Relaxed surfaces of ZnGeP2 (Pna21)

Miller indices refer to the conventional cell with roughly a = 6.6 Å, b = 7.7 Å, c = 6.3 Å. A slab's termination, or an adsorbate's site, needn't be the most stable one. Unless it was free, the lattice is the bulk crystal's, which may come from another functional.

A (010) slab (8 Ge, 16 P and 8 Zn atoms), relaxed in r2SCAN:
32
Lattice="6.3046 0 0 0 6.5856 0 0 0 27.3878" pbc="T T F"
P 2.445 3.759 6.679
P 5.439 6.111 6.948
Zn 0.279 4.098 7.354
Ge 3.273 5.648 7.452
Zn 3.126 2.783 8.776
Ge 6.251 0.49 8.895
P 2.301 0.563 8.879
P 5.499 2.708 8.901
P 2.312 3.818 10.788
Ge 6.268 3.816 10.814
Zn 3.118 6.047 10.847
P 5.488 6.015 10.83
Zn 6.277 0.593 12.734
Ge 3.118 2.821 12.725
P 5.46 2.799 12.729
P 2.336 0.623 12.756
P 2.336 3.916 14.632
Zn 6.277 3.886 14.654
Ge 3.118 6.114 14.663
P 5.46 6.092 14.659
Zn 3.118 2.754 16.54
P 2.312 0.525 16.6
Ge 6.268 0.524 16.574
P 5.488 2.722 16.558
Ge 6.251 3.783 18.493
P 2.301 3.856 18.509
P 5.499 6.001 18.487
Zn 3.126 6.075 18.612
Ge 3.273 2.355 19.936
Zn 0.279 0.806 20.034
P 5.439 2.818 20.44
P 2.445 0.466 20.708

A (100) slab (8 Ge, 16 P and 8 Zn atoms), relaxed in r2SCAN:
32
Lattice="6.3046 0 0 0 7.6728 0 0 0 24.9864" pbc="T T F"
P 5.677 2.853 6.675
P 5.471 6.718 7.035
Zn 3.527 2.932 7.384
Ge 3.338 6.781 7.599
P 2.267 1.038 8.014
Ge 6.187 1.064 7.989
Zn 6.193 4.667 8.063
P 2.302 4.813 8.143
P 5.499 0.945 10.25
Zn 3.138 0.948 10.275
P 5.457 4.766 10.328
Ge 3.112 4.769 10.372
Ge 6.241 2.845 11.359
P 2.289 2.852 11.375
P 2.328 6.692 11.417
Zn 6.268 6.699 11.397
Zn 3.115 2.863 13.589
P 5.481 2.856 13.569
Ge 3.088 6.682 13.627
P 5.442 6.688 13.612
Ge 6.265 0.932 14.614
P 2.304 0.93 14.658
P 2.347 4.781 14.737
Zn 6.29 4.785 14.711
P 5.454 0.976 16.844
Zn 3.041 0.831 16.924
Ge 3.034 4.901 16.998
P 5.419 4.874 16.972
Ge 0.186 2.944 17.388
Zn 0.375 6.768 17.603
P 2.319 2.882 17.951
P 2.525 6.69 18.312

A (110) slab (12 Ge, 24 P and 12 Zn atoms), relaxed in r2SCAN with the first 16 atoms held:
48
Lattice="6.3046 0 0 0 10.1115 0 0 0 28.0576" pbc="T T F"
Zn 0.005 4.622 11.969
P 2.372 4.635 11.967
Zn 3.157 2.423 12.335
P 5.524 2.411 12.337
Zn 0.005 8.231 13.211
P 2.372 8.227 13.223
Ge 3.149 6.069 13.631
P 5.494 6.059 13.648
P 2.342 1.662 14.416
Ge 6.301 1.68 14.408
Ge 3.149 9.654 14.894
P 5.494 9.672 14.886
P 2.342 5.276 15.654
Ge 6.301 5.265 15.671
Zn 3.157 3.104 16.09
P 5.524 3.107 16.078
P 2.409 0.45 6.832
P 5.564 8.036 7.213
Zn 0.221 10.106 7.403
Zn 3.384 8.658 7.673
P 2.447 3.965 8.097
P 5.471 1.725 8.642
Ge 3.07 1.767 8.581
Zn 0.226 3.787 8.671
Ge 6.265 7.523 9.315
P 2.331 7.46 9.409
Ge 3.126 5.32 9.841
P 5.471 5.41 9.918
Ge 0.002 0.94 10.681
P 2.35 0.987 10.686
Zn 3.155 8.915 11.07
P 5.526 8.9 11.098
Zn 0.006 8.891 16.941
P 2.369 8.907 16.971
Zn 3.164 6.695 17.32
P 5.528 6.682 17.36
P 2.359 2.389 18.197
Zn 0.005 2.489 18.229
Ge 3.113 0.237 18.637
P 5.464 0.306 18.618
P 2.322 5.878 19.419
Ge 6.273 5.892 19.434
Ge 3.285 3.818 19.751
P 5.544 3.788 20.047
Ge 0.168 9.172 20.188
Zn 3.368 7.56 20.584
P 2.318 9.634 20.704
P 5.597 7.34 21.172

A (120) slab (16 Ge, 32 P and 16 Zn atoms), relaxed in r2SCAN:
64
Lattice="6.3046 0 0 0 15.2432 0 0 0 25.048" pbc="T T F"
P 2.498 7.65 6.711
P 2.385 3.734 6.767
P 2.467 11.375 6.883
P 2.332 15.109 6.901
Zn 0.348 7.517 7.409
Ge 0.343 3.723 7.467
Zn 0.254 11.357 7.491
Ge 0.206 15.185 7.546
Zn 3.03 5.723 7.936
Zn 3.019 1.848 8.028
Ge 3.059 9.419 8.044
P 5.427 1.857 8.058
P 5.462 5.595 8.081
P 5.45 9.424 8.132
Ge 3.037 13.245 8.12
P 5.415 13.292 8.101
P 2.315 5.608 10.249
P 2.325 1.852 10.322
Ge 6.273 5.627 10.305
P 2.323 9.418 10.276
Ge 6.289 9.383 10.312
P 2.33 13.276 10.349
Zn 6.263 1.856 10.383
Zn 6.272 13.236 10.373
Ge 3.093 3.77 11.421
P 5.442 3.774 11.43
Zn 3.113 7.506 11.386
P 5.481 7.504 11.419
Zn 3.112 11.302 11.404
P 5.477 11.278 11.419
Ge 3.09 15.192 11.425
P 5.438 15.167 11.441
Zn 6.264 3.736 13.644
P 2.325 3.76 13.629
P 2.328 7.533 13.629
P 2.29 11.263 13.618
Ge 6.246 11.267 13.627
P 2.286 15.113 13.607
Ge 6.242 15.088 13.623
Zn 6.265 7.531 13.662
Zn 3.12 1.801 14.675
P 5.482 1.761 14.699
Ge 3.137 5.655 14.736
Ge 3.121 9.41 14.743
Zn 3.11 13.181 14.665
P 5.477 13.186 14.726
P 5.475 5.619 14.772
P 5.467 9.43 14.799
P 2.263 1.745 16.947
Ge 6.189 1.793 16.928
P 2.298 5.613 16.916
Ge 6.211 5.618 17.004
P 2.309 9.443 16.967
P 2.275 13.181 16.99
Zn 6.171 13.189 17.02
Zn 6.182 9.315 17.112
Ge 3.358 15.096 17.502
Zn 3.407 3.68 17.557
Zn 3.5 7.521 17.639
Ge 3.495 11.314 17.581
P 5.485 15.172 18.147
P 5.62 3.663 18.165
P 5.65 7.387 18.337
P 5.537 11.304 18.281

A (210) slab (16 Ge, 32 P and 16 Zn atoms), relaxed in r2SCAN with the first 24 atoms held:
64
Lattice="6.3046 0 0 0 16.6991 0 0 0 25.4737" pbc="T T F"
Zn 3.157 15.965 10.694
P 5.524 15.953 10.692
Zn 0.005 1.474 11.003
P 2.372 1.487 11.005
P 5.524 5.85 11.445
Zn 3.157 5.843 11.455
P 2.342 8.046 11.688
Ge 6.301 8.031 11.701
Ge 3.149 12.451 12.273
P 5.494 12.471 12.271
Ge 6.301 14.637 12.45
P 2.342 14.617 12.452
P 5.494 2.343 13.035
Ge 3.149 2.358 13.022
Zn 0.005 4.545 13.268
P 2.372 4.538 13.279
Zn 3.157 8.914 13.72
P 5.524 8.902 13.718
Zn 0.005 11.123 14.029
P 2.372 11.135 14.031
Zn 3.157 15.491 14.481
P 5.524 15.498 14.471
P 2.342 0.995 14.714
Ge 6.301 0.98 14.727
P 5.455 16.363 6.991
P 2.409 1.985 7.183
P 5.602 6.195 7.457
Ge 3.315 16.649 7.588
Zn 0.175 1.622 7.693
P 2.427 8.726 7.835
Zn 3.427 6.655 8.067
P 5.68 12.756 8.181
Zn 0.238 8.129 8.285
Ge 6.205 14.907 8.67
P 2.282 14.968 8.658
Zn 3.521 12.973 8.828
Ge 3.13 2.858 9.243
P 5.469 2.895 9.315
Ge 6.265 5.097 9.328
P 2.331 5.018 9.394
Ge 3.121 9.351 9.908
P 5.494 9.4 10.002
Zn 6.274 11.642 10.147
P 2.358 11.55 10.281
P 5.479 5.388 15.325
Ge 3.117 5.269 15.387
P 2.329 7.481 15.444
Ge 6.295 7.55 15.468
Ge 3.128 11.979 16.065
P 5.475 12.081 16.087
P 2.354 14.18 16.296
Zn 6.304 14.278 16.339
Zn 3.07 2.013 16.736
Zn 0.37 3.942 16.701
P 5.485 1.875 16.757
Zn 3.33 8.722 17.079
Ge 0.159 10.412 17.231
P 2.533 4.209 17.336
P 5.572 8.372 17.569
P 2.32 10.695 17.827
Ge 3.32 15.404 17.943
Ge 0.187 0.258 17.994
P 5.491 15.005 18.504
P 2.34 0.604 18.636

A (320) slab (24 Ge, 48 P and 24 Zn atoms), relaxed in r2SCAN with the first 48 atoms held:
96
Lattice="6.3046 0 0 0 26.5205 0 0 0 25.437" pbc="T T F"
Ge 3.149 3.81 10.846
P 5.494 3.83 10.841
P 2.342 5.982 10.776
Ge 6.301 6.002 10.772
Ge 3.149 10.458 10.836
Zn 0.005 12.66 10.831
P 2.372 12.654 10.842
P 5.524 17.039 10.781
Zn 3.157 17.052 10.781
Zn 0.005 19.281 10.836
P 2.372 19.293 10.837
Zn 3.157 23.673 10.787
P 5.524 23.678 10.775
P 2.342 25.888 10.767
Ge 6.301 25.874 10.782
P 5.494 10.445 10.85
P 5.524 0.449 12.686
Zn 3.157 0.462 12.687
Zn 0.005 2.691 12.741
P 2.372 2.703 12.742
Zn 3.157 7.083 12.692
P 5.524 7.088 12.681
P 2.342 9.298 12.673
Ge 6.301 9.284 12.687
P 5.494 13.76 12.747
P 2.342 15.913 12.681
Ge 6.301 15.932 12.677
Ge 3.149 20.389 12.741
Zn 0.005 22.59 12.736
P 2.372 22.585 12.747
Ge 3.149 13.741 12.751
P 5.494 20.375 12.755
Ge 3.149 3.799 14.646
Zn 0.005 6 14.641
Zn 3.157 10.392 14.592
P 5.524 10.38 14.591
Zn 0.005 12.621 14.647
P 2.372 12.634 14.647
Zn 3.157 17.013 14.597
P 5.524 17.019 14.586
P 2.342 19.228 14.578
Ge 6.301 19.215 14.592
P 2.342 25.843 14.587
Ge 6.301 25.862 14.582
P 5.494 3.785 14.661
P 2.372 5.994 14.652
Ge 3.149 23.671 14.656
P 5.494 23.691 14.652
P 5.592 23.544 6.773
P 2.428 26.132 6.891
P 2.417 19.348 6.978
P 5.468 17.003 7.061
Zn 3.428 24.11 7.345
Zn 0.25 25.547 7.361
Zn 0.185 19.035 7.532
Ge 3.329 17.378 7.613
P 5.72 13.552 8.716
P 5.64 6.92 8.788
P 2.473 9.557 8.847
P 2.334 22.614 8.829
Ge 6.266 22.683 8.761
P 5.475 0.481 8.911
Ge 3.079 0.556 8.868
P 2.487 2.817 8.851
P 2.293 15.834 8.87
Ge 6.216 15.756 8.905
Ge 3.135 20.452 8.928
P 5.474 20.49 8.992
Zn 3.551 13.889 9.239
Zn 0.265 2.478 9.306
Zn 3.474 7.518 9.301
Zn 0.301 8.945 9.321
Ge 0.198 2.32 16.028
Zn 3.377 0.693 16.093
Ge 3.4 7.275 16.177
Zn 0.393 22.404 16.182
Zn 3.078 20.528 16.434
P 2.317 9.225 16.544
Ge 6.253 9.216 16.48
P 5.497 20.361 16.492
P 5.608 0.336 16.615
P 2.35 2.735 16.569
Ge 3.142 13.728 16.568
P 5.493 13.815 16.573
P 2.364 15.937 16.553
Zn 0.009 16.035 16.586
P 5.555 7.006 16.697
P 2.561 22.79 16.722
Ge 0.19 12.305 17.906
Ge 0.208 18.893 17.898
Zn 3.402 10.666 17.977
Ge 3.328 17.341 18.065
P 5.63 10.296 18.48
P 2.347 12.675 18.489
P 2.358 19.328 18.489
P 5.507 17.015 18.64

A (110) slab (24 Ge, 48 P and 24 Zn atoms), relaxed in r2SCAN:
96
Lattice="6.3046 0 0 0 20.2231 0 0 0 29.3018" pbc="T T F"
P 2.457 0.507 6.741
P 5.61 18.148 7.122
Zn 0.298 0.006 7.326
Zn 3.457 18.812 7.565
P 2.467 3.972 8.078
P 2.381 14.101 8.12
Ge 3.071 1.747 8.545
P 5.46 1.7 8.604
Zn 0.259 3.719 8.648
P 5.424 11.809 8.615
Zn 0.144 13.913 8.71
Ge 3.265 12.278 9.09
Ge 6.246 17.692 9.243
P 2.331 7.476 9.325
P 2.308 17.641 9.313
Ge 3.041 5.309 9.862
P 5.42 5.361 9.861
Ge 0.191 7.328 9.937
Ge 3.107 15.555 9.852
P 5.441 15.582 9.9
P 2.325 0.999 10.647
Ge 6.288 0.943 10.653
P 2.288 11.026 10.687
Ge 6.247 11.108 10.67
Zn 3.136 19.042 11.039
Zn 3.107 8.834 11.082
P 5.469 8.951 11.136
P 5.503 19.017 11.051
P 2.332 14.773 11.938
P 2.342 4.607 11.977
Zn 6.285 4.568 11.998
Zn 6.271 14.788 11.96
Zn 3.123 2.383 12.341
P 5.488 2.381 12.328
P 5.486 12.55 12.339
Zn 3.119 12.58 12.345
P 2.33 8.202 13.231
P 2.346 18.353 13.193
Zn 6.285 18.368 13.169
Zn 6.275 8.2 13.29
Ge 3.106 6.035 13.638
Ge 3.108 16.206 13.613
P 5.454 16.194 13.644
P 5.451 6.036 13.654
P 2.318 1.663 14.435
Ge 6.278 1.684 14.414
P 2.293 11.762 14.396
Ge 6.251 11.804 14.408
Ge 3.099 9.642 14.894
P 5.445 9.684 14.905
Ge 3.125 19.762 14.888
P 5.47 19.783 14.867
P 2.299 15.41 15.648
Ge 6.26 5.24 15.688
P 2.302 5.252 15.658
Ge 6.259 15.411 15.663
Zn 3.123 13.246 16.012
Zn 3.132 3.078 16.133
P 5.498 3.093 16.109
P 5.483 13.244 16.071
P 2.334 8.896 16.963
Zn 6.272 8.866 16.957
P 2.335 19.065 16.974
Zn 6.275 19.063 16.961
Zn 3.119 6.658 17.342
P 5.494 16.839 17.325
Zn 3.132 16.878 17.304
P 5.484 6.673 17.364
P 2.317 12.495 18.165
Zn 6.259 12.612 18.22
P 2.351 2.429 18.25
Zn 6.288 2.404 18.263
Ge 3.135 0.28 18.649
Ge 3.095 10.338 18.632
P 5.44 10.42 18.615
P 5.477 0.224 18.655
P 2.289 5.864 19.402
Ge 6.26 5.891 19.449
Ge 3.344 14.118 19.365
P 2.268 16.085 19.441
Ge 6.194 16.137 19.44
P 5.46 3.805 19.989
P 5.483 13.97 19.977
Ge 3.094 3.754 20.059
Ge 0.113 9.168 20.211
Zn 3.296 7.533 20.592
P 2.271 9.637 20.687
Zn 3.411 17.727 20.654
P 2.307 19.746 20.698
Ge 6.224 19.699 20.757
P 5.533 7.345 21.182
P 5.62 17.474 21.224
Zn 0.304 2.634 21.737
Zn 3.451 1.217 21.976
P 2.457 3.298 22.18
P 5.609 0.716 22.561
